Relaxed structures: GaN/In0.0625Al0.6875Ga0.25N on GaN(0001)

Each layer is strained to the substrate's lattice, and an alloy is one quasirandom cell.

A superlattice of the two layers (Al17Ga30InN48), relaxed in r2SCAN:
96
Lattice="6.364 0 0 -3.182 5.5114 0 0 0 30.6963" pbc="T T T"
N 0.001 1.828 0.618
N 3.183 1.832 0.632
N -1.593 4.588 0.643
N 1.594 4.588 0.645
Ga 1.59 0.916 1.28
Ga 4.776 0.916 1.28
Ga 0.001 3.664 1.277
Ga 3.183 3.667 1.286
N 1.591 0.915 3.24
N 4.774 0.916 3.24
N 0 3.668 3.239
N 3.182 3.669 3.244
Ga 0 1.833 3.878
Ga 3.182 1.832 3.878
Ga -1.59 4.589 3.875
Ga 1.591 4.589 3.875
N 0 1.834 5.838
N 3.182 1.834 5.838
N -1.591 4.59 5.836
N 1.591 4.59 5.836
Ga 1.591 0.916 6.472
Ga 4.773 0.915 6.472
Ga 0 3.672 6.471
Ga 3.182 3.672 6.47
N 1.59 0.917 8.432
N 4.772 0.917 8.432
N -0.001 3.674 8.432
N 3.181 3.674 8.431
Ga -0.001 1.836 9.064
Ga 3.181 1.837 9.065
Ga -1.592 4.591 9.067
Ga 1.591 4.591 9.067
N 0 1.838 11.024
N 3.181 1.838 11.024
N -1.592 4.592 11.029
N 1.591 4.592 11.029
Ga 1.59 0.921 11.658
Ga 4.773 0.921 11.658
Ga -0.001 3.672 11.663
Ga 3.182 3.673 11.664
N 1.59 0.923 13.616
N 4.773 0.923 13.616
N -0.001 3.672 13.625
N 3.182 3.672 13.626
Ga 1.59 4.599 14.248
Ga 0 1.834 14.263
Ga 3.181 1.833 14.263
Ga -1.591 4.599 14.251
N 0 1.798 16.233
N 3.181 1.797 16.232
N -1.59 4.639 16.209
N 1.589 4.639 16.205
Al 1.59 0.924 16.823
Al 4.773 0.922 16.82
Ga 0.001 3.677 16.818
Ga 3.18 3.678 16.81
N 1.589 0.924 18.729
N 4.775 0.921 18.722
N 0.002 3.678 18.775
N 3.18 3.68 18.761
Al -0.003 1.839 19.322
Al 3.185 1.843 19.304
Al -1.595 4.596 19.312
Al 1.595 4.599 19.319
N -0.036 1.863 21.225
N 3.218 1.871 21.193
N -1.598 4.553 21.195
N 1.598 4.594 21.21
Ga 1.608 0.913 21.791
Al 4.756 0.911 21.784
Al 0 3.702 21.793
Al 3.181 3.682 21.813
N 1.683 0.831 23.719
N 4.679 0.829 23.656
N 3.182 3.716 23.739
N -0.001 3.82 23.684
Al -1.58 4.595 24.345
Al 1.58 4.603 24.332
In -0.01 1.845 24.384
Ga 3.19 1.831 24.362
N 3.187 1.795 26.344
N -1.587 4.633 26.261
N 1.59 4.639 26.253
N 0 1.796 26.51
Ga 3.182 3.683 26.912
Al 1.607 0.904 26.958
Al 4.761 0.904 26.964
Ga 0.003 3.702 26.956
N 1.605 0.902 28.855
N 4.762 0.901 28.858
N 0.002 3.684 28.908
N 3.182 3.674 28.882
Al 0.002 1.824 29.411
Al 3.183 1.828 29.436
Al -1.591 4.592 29.453
Al 1.593 4.592 29.456
